Relaxed surfaces of MgGaAlO4 (Imma)

Miller indices refer to the conventional cell with roughly a = 5.8 Å, b = 5.8 Å, c = 8.2 Å. A slab's termination, or an adsorbate's site, needn't be the most stable one. Unless it was free, the lattice is the bulk crystal's, which may come from another functional.

A (001) slab (12 Al, 12 Ga, 12 Mg and 48 O atoms), relaxed in r2SCAN with the first 30 atoms held:
84
Lattice="5.8413 0 0 0 11.533 0 0 0 26.6649" pbc="T T F"
Mg 4.381 2.883 11.275
Mg 4.381 8.65 11.275
O 1.46 1.329 12.165
O 1.46 4.437 12.165
O 1.46 7.096 12.165
O 1.46 10.204 12.165
Ga 0 0 12.308
Ga 2.921 0 12.308
Ga 0 5.766 12.308
Ga 2.921 5.766 12.308
O 4.381 1.329 12.45
O 4.381 4.437 12.45
O 4.381 7.096 12.45
O 4.381 10.204 12.45
Mg 1.46 2.883 13.34
Mg 1.46 8.65 13.34
O 3.094 0 14.298
O 5.668 0 14.298
O 3.094 5.766 14.298
O 5.668 5.766 14.298
Al 4.381 1.442 14.365
O 3.094 2.883 14.432
O 5.668 2.883 14.432
Al 4.381 4.325 14.365
Al 4.381 7.208 14.365
O 3.094 8.65 14.432
O 5.668 8.65 14.432
Al 4.381 10.091 14.365
Mg 1.46 0 15.39
Mg 1.46 5.766 15.39
O 4.348 1.489 8.003
O 4.348 10.043 8.004
O 4.402 4.085 8.056
O 4.402 7.447 8.056
Mg 2.968 0 8.323
O 1.421 1.416 8.305
Ga 2.985 2.915 8.31
Ga 5.809 2.903 8.304
O 1.477 4.053 8.283
O 1.477 7.479 8.284
Ga 2.985 8.617 8.311
Ga 5.809 8.629 8.304
O 1.421 10.116 8.305
Mg 5.714 -0.001 8.359
Mg 4.392 5.766 9.038
O 0.186 2.863 10.224
O 2.734 2.856 10.223
Al 1.465 4.347 10.209
Al 1.465 7.185 10.209
O 0.186 8.669 10.224
O 2.734 8.677 10.223
O 0.189 0 10.316
O 2.708 0 10.296
Al 1.453 1.441 10.321
O 0.173 5.766 10.267
O 2.761 5.766 10.269
Al 1.454 10.091 10.321
O 4.381 1.513 16.299
O 4.381 10.02 16.299
Ga 2.932 2.859 16.399
Ga 5.83 2.859 16.399
O 4.381 4.164 16.355
O 4.381 7.369 16.355
Ga 2.932 8.674 16.399
Ga 5.83 8.674 16.399
O 1.46 1.574 16.529
O 1.46 4.202 16.487
O 1.46 7.331 16.487
O 1.46 9.959 16.529
Mg 4.381 0 17.657
Al 1.46 4.394 18.311
Al 1.46 7.139 18.311
Al 1.46 1.375 18.368
O 0.195 2.992 18.447
O 2.726 2.992 18.447
Mg 4.381 4.307 18.393
Mg 4.381 7.226 18.393
O 0.195 8.541 18.447
O 2.726 8.541 18.447
Al 1.46 10.158 18.368
O 0.252 0 18.573
O 2.668 0 18.573
O 0.165 5.766 18.618
O 2.755 5.766 18.618

A (110) slab (12 Al, 12 Ga, 12 Mg and 48 O atoms), relaxed in r2SCAN:
84
Lattice="8.2081 0 0 0 8.2299 0 0 0 26.6312" pbc="T T F"
Mg 3.885 4.395 7.849
O 2.28 0.279 8.049
O 6.084 4.342 8.036
O 3.946 2.191 8.106
O 8.001 6.001 8.12
O 2.003 3.992 8.197
O 6.013 8.059 8.239
Ga 4.125 0.122 8.28
O 0.203 2.246 8.341
Ga 8.14 4.14 8.282
O 4.258 6.26 8.295
Al 2.084 2.067 8.362
Al 6.196 6.183 8.359
Mg 1.095 7.224 8.978
Mg 5.375 2.943 9.217
Ga 6.269 0.005 10.205
Al 0.087 2.052 10.245
O 1.991 2.173 10.212
O 0.126 3.993 10.223
Ga 2.083 4.173 10.236
O 4.096 4.261 10.192
Al 4.14 6.221 10.243
O 6.065 6.257 10.205
O 4.254 8.125 10.209
O 0.033 0.127 10.278
O 2.227 6.141 10.332
O 6.408 1.956 10.417
Mg 3.154 1.047 11.305
Mg 7.261 5.178 11.309
O 6.361 0.131 12.215
O 8.205 1.975 12.195
O 2.249 4.272 12.197
O 4.069 6.096 12.153
Al 6.277 2.044 12.314
Ga 4.216 4.109 12.254
Al 2.151 6.19 12.284
Ga 0.121 8.227 12.271
O 4.339 2.131 12.408
O 6.169 3.964 12.358
O 0.239 6.244 12.418
O 2.084 8.088 12.392
Mg 1.159 3.088 13.323
Mg 5.236 7.203 13.308
O 6.155 2.129 14.213
O 4.31 3.973 14.239
O 2.055 6.246 14.223
Al 4.243 2.075 14.347
Al 0.117 6.159 14.317
O 0.225 8.079 14.273
O 4.146 0.157 14.434
Ga 6.273 4.112 14.36
O 0.034 4.246 14.416
O 6.397 6.09 14.437
Ga 2.178 8.224 14.377
O 2.325 1.981 14.478
Mg 7.341 1.063 15.322
Mg 3.24 5.162 15.326
O 8.194 6.071 16.214
O 4.167 2.026 16.299
O 2.298 0.146 16.439
Ga 4.312 0.058 16.395
O 0.329 2.142 16.426
Al 2.254 2.106 16.388
O 2.14 4.01 16.423
Ga 0.125 4.12 16.426
O 6.361 4.242 16.353
Al 6.308 6.167 16.386
O 4.403 6.288 16.42
O 6.269 8.107 16.408
Mg 1.019 7.057 17.414
Mg 5.299 3.109 17.653
Ga 6.462 0.025 18.349
Al 0.198 2.068 18.272
O 2.136 2.145 18.336
Al 4.31 6.181 18.269
O 6.191 6.361 18.291
O 0.381 3.944 18.392
Ga 2.269 4.237 18.351
O 4.391 8.107 18.435
O 6.601 1.886 18.511
O 2.448 6.306 18.525
O 0.31 0.227 18.595
O 4.114 4.394 18.582
Mg 2.51 0.28 18.782

A (001) slab (6 Al, 6 Ga, 6 Mg and 24 O atoms), relaxed in r2SCAN with the first 14 atoms held:
42
Lattice="5.7665 0 0 0 5.8413 0 0 0 25.7074" pbc="T T F"
Mg 2.883 4.381 11.275
O 1.329 1.46 12.165
O 4.437 1.46 12.165
Ga 0 0 12.308
Ga 0 2.921 12.308
O 1.329 4.381 12.45
O 4.437 4.381 12.45
Mg 2.883 1.46 13.34
O 0 3.094 14.298
O 0 5.668 14.298
O 2.883 3.094 14.432
Al 1.442 4.381 14.365
Al 4.325 4.381 14.365
O 2.883 5.668 14.432
Mg 0 1.46 7.232
O 1.595 4.381 8.015
O 4.171 4.381 8.015
O 1.613 1.46 8.218
O 4.154 1.46 8.218
Ga 2.883 3 8.278
Ga 2.883 5.762 8.278
Mg 0 4.381 9.156
O 0 0.19 10.244
O 2.883 0.193 10.182
O 0 2.731 10.244
O 2.883 2.728 10.182
Al 1.432 1.46 10.291
Al 4.335 1.46 10.291
Mg 0 1.46 15.406
O 1.537 4.381 16.286
O 4.229 4.381 16.286
O 1.575 1.46 16.465
O 4.191 1.46 16.465
Ga 2.883 2.943 16.477
Ga 2.883 5.819 16.477
Mg 0 4.381 17.658
Al 1.34 1.46 18.335
Al 4.427 1.46 18.335
O 2.883 0.312 18.421
O 2.883 2.609 18.421
O 0 0.249 18.522
O 0 2.672 18.522

A (121) slab (10 Al, 10 Ga, 10 Mg and 40 O atoms), relaxed in r2SCAN with the first 26 atoms held:
70
Lattice="5.8117 0 0 -2.8454 9.6013 0 0 0 26.7039" pbc="T T F"
O 1.367 2.121 11.069
O 4.565 2.143 11.105
Al 0.067 0.813 11.598
O -1.464 9.085 12.092
O 1.733 9.107 12.128
O 0.048 4.125 12.214
O 3.039 4.23 12.388
Mg 0.109 6.046 12.529
Ga 1.543 2.987 12.84
Al 4.448 2.987 12.84
Ga 3.026 7.787 12.84
Mg 0.13 9.528 13.152
O 0.046 1.743 13.293
O 3.037 1.849 13.467
O -1.494 6.468 13.553
O 1.704 6.49 13.589
Al 3.018 5.16 14.082
O 4.332 3.831 14.576
O 1.718 3.853 14.612
O 2.999 8.472 14.698
O 0.178 8.577 14.872
Mg 0.094 0.792 15.013
Ga 3.01 2.533 15.324
Ga -1.318 7.334 15.324
Al 1.588 7.334 15.324
Mg 0.115 4.274 15.636
O -1.381 9.364 6.944
O 2.882 5.001 7.243
O 0.052 5.085 7.502
Mg 2.988 6.882 7.577
Ga -0.159 8.56 7.926
Al 1.522 4.034 8.004
Ga 4.32 3.968 7.955
Mg 0.68 0.933 8.26
O 2.831 2.74 8.339
O 0.084 2.753 8.4
O 1.318 7.509 8.371
O -1.309 7.261 8.716
Al 0.017 6.015 9.138
O -1.247 4.727 9.734
O 1.367 4.805 9.685
O -0.012 9.427 9.652
O -2.759 9.506 9.86
Mg 3.01 1.772 10.045
Ga 1.545 8.306 10.347
Ga 0.056 3.431 10.405
Al -1.378 8.232 10.415
Mg 2.97 5.203 10.747
O 0.094 7.043 10.767
O 3.013 7.131 10.936
O 3.021 6.092 15.768
O 1.726 1.2 15.92
O 4.31 1.208 15.947
O 0.183 6.202 15.871
Al 0.115 9.578 16.589
O 1.45 8.225 17.033
O 3.045 3.235 17.184
O -1.141 8.167 17.153
O 0.096 3.368 17.345
Mg 3.214 5.144 17.649
Ga 4.531 1.993 17.711
Ga 0.2 6.852 17.728
Mg 3.032 8.77 18.017
O 3.014 0.892 18.215
Al 1.626 2.11 18.174
O 0.163 1.005 18.364
O 1.599 5.848 18.435
O -0.924 5.582 18.588
Al 0.508 4.469 18.781
O 1.44 3.244 19.518

A (010) slab (16 Al, 16 Ga, 16 Mg and 64 O atoms), relaxed in r2SCAN:
112
Lattice="8.2299 0 0 0 11.533 0 0 0 26.0026" pbc="T T F"
O 2.533 3.811 7.301
O 1.582 10.605 7.301
O 6.001 2.924 7.441
O 6.344 11.492 7.441
Ga 4.138 3.048 7.503
Ga 8.206 11.368 7.503
Mg 1.139 3.034 8.531
Mg 3.187 5.598 8.512
O 4.444 7.157 8.519
O 7.901 7.259 8.519
Mg 0.928 8.818 8.512
Mg 2.976 11.382 8.531
Al 6.172 1.442 8.598
O 8.179 1.374 8.634
O 4.166 1.509 8.634
O 8.042 4.399 8.639
O 4.303 10.018 8.639
Al 6.323 4.125 8.894
O 4.495 4.28 8.946
O 7.85 10.136 8.946
Al 6.022 10.291 8.894
Al 6.172 7.208 8.969
Ga 0.11 5.809 9.845
Ga 4.005 8.607 9.845
O 6.327 5.724 9.952
O 6.018 8.693 9.952
O 6.209 0.144 10.055
O 6.136 2.739 10.055
O 2.03 5.767 10.111
O 2.085 8.65 10.111
Ga 8.206 0.068 10.241
Ga 4.139 2.816 10.241
O 1.958 0.016 10.283
O 2.157 2.867 10.283
O 0.16 7.094 11.41
Al 2.057 7.208 11.439
O 3.955 7.322 11.41
Al 2.05 4.308 11.53
O 0.174 4.435 11.478
Mg 5.101 5.745 11.514
Mg 7.244 8.671 11.514
O 3.941 9.982 11.478
Al 2.065 10.109 11.53
Al 2.057 1.442 11.604
O 3.966 4.184 11.639
O 0.149 10.233 11.639
O 0.161 1.346 11.667
O 3.954 1.537 11.667
Mg 7.235 2.891 11.665
Mg 5.11 11.526 11.665
O 1.993 5.785 12.729
O 2.121 8.631 12.729
O 2.106 2.889 12.882
Ga 8.198 5.764 12.86
Ga 4.147 8.652 12.86
O 2.009 11.527 12.882
Ga 4.083 2.886 13.143
O 6.221 5.761 13.121
O 6.124 8.655 13.121
Ga 0.032 11.531 13.143
O 6.236 0.019 13.274
O 6.108 2.865 13.274
Mg 3.12 5.759 14.337
O 8.069 7.112 14.336
O 4.276 7.304 14.336
Mg 0.995 8.657 14.337
O 8.081 4.466 14.363
Al 6.172 7.208 14.398
O 4.264 9.95 14.363
Mg 0.986 2.904 14.489
O 4.289 4.215 14.524
Al 6.165 4.342 14.473
Al 6.18 10.074 14.473
O 8.056 10.201 14.524
Mg 3.129 11.512 14.489
O 8.07 1.328 14.592
Al 6.172 1.442 14.563
O 4.275 1.555 14.592
O 6.272 5.783 15.72
O 6.073 8.634 15.72
Ga 0.024 5.834 15.762
Ga 4.091 8.582 15.762
O 6.2 0 15.892
O 6.145 2.883 15.892
O 2.021 5.91 15.948
O 2.094 8.506 15.948
O 2.212 2.926 16.05
O 1.903 11.49 16.05
Ga 8.12 0.043 16.158
Ga 4.225 2.841 16.158
Al 2.057 1.442 17.033
O 0.38 4.37 17.057
Al 2.208 4.524 17.108
Al 1.907 9.892 17.108
O 3.735 10.046 17.057
O 3.927 4.251 17.364
O 0.051 7.141 17.369
Al 2.057 7.208 17.405
O 4.064 7.275 17.369
O 0.188 10.165 17.364
O 3.786 1.39 17.484
O 0.329 1.493 17.484
Mg 7.302 3.052 17.491
Mg 5.254 5.616 17.472
Mg 7.09 8.8 17.472
Mg 5.043 11.364 17.491
Ga 0.023 5.601 18.5
Ga 4.091 8.815 18.5
O 1.886 5.726 18.561
O 2.229 8.691 18.561
O 6.648 4.839 18.702
O 5.697 9.577 18.702

A (001) slab (12 Al, 12 Ga, 12 Mg and 48 O atoms), relaxed in r2SCAN:
84
Lattice="5.7665 0 0 0 11.6826 0 0 0 26.7995" pbc="T T F"
O 0 9.035 7.165
O 0 11.439 7.171
O 2.883 9.009 7.331
O 2.883 11.464 7.341
Al 1.408 10.237 7.384
Al 4.358 10.237 7.384
Mg 0 1.252 8.3
Mg 0 7.53 8.28
O 1.602 4.374 9.124
O 4.164 4.374 9.124
Ga 2.883 0.034 9.244
Ga 2.883 8.734 9.228
O 1.549 10.229 9.271
O 4.218 10.229 9.271
O 1.561 1.539 9.413
O 4.205 1.539 9.413
Ga 2.883 3.011 9.416
Ga 2.883 5.744 9.398
O 1.564 7.221 9.383
O 4.203 7.221 9.383
Mg 0 4.376 10.229
Mg 0 10.228 10.402
O 2.883 8.545 11.243
O 2.883 0.217 11.27
O 2.883 2.756 11.344
O 2.883 6.004 11.32
Al 1.437 7.281 11.33
Al 4.329 7.281 11.33
O 0 0.214 11.414
Al 1.443 1.48 11.366
Al 4.323 1.48 11.366
O 0 2.767 11.424
O 0 5.989 11.398
O 0 8.55 11.383
Mg 2.883 10.217 12.306
Mg 2.883 4.386 12.418
O 1.324 7.296 13.238
O 4.443 7.296 13.238
O 1.327 1.466 13.294
O 4.439 1.466 13.294
Ga 0 0 13.4
Ga 0 2.936 13.406
Ga 0 5.841 13.4
Ga 0 8.747 13.393
O 1.327 10.216 13.505
O 4.439 10.216 13.505
O 1.324 4.387 13.561
O 4.443 4.387 13.561
Mg 2.883 7.296 14.382
Mg 2.883 1.466 14.493
O 0 3.132 15.416
O 0 5.693 15.402
O 0 8.915 15.375
Al 1.443 10.202 15.434
Al 4.323 10.202 15.434
O 0 11.469 15.386
Al 1.437 4.402 15.469
Al 4.329 4.402 15.469
O 2.883 5.678 15.48
O 2.883 8.927 15.456
O 2.883 11.465 15.53
O 2.883 3.138 15.556
Mg 0 1.454 16.398
Mg 0 7.307 16.571
O 1.564 4.461 17.417
O 4.203 4.461 17.417
Ga 2.883 5.939 17.402
Ga 2.883 8.671 17.383
O 1.561 10.143 17.386
O 4.205 10.143 17.386
O 1.549 1.454 17.528
O 4.218 1.454 17.528
Ga 2.883 2.948 17.571
Ga 2.883 11.648 17.556
O 1.602 7.308 17.676
O 4.164 7.308 17.676
Mg 0 4.153 18.519
Mg 0 10.431 18.5
Al 1.408 1.446 19.415
Al 4.358 1.446 19.415
O 2.883 0.219 19.459
O 2.883 2.674 19.469
O 0 0.243 19.628
O 0 2.648 19.635
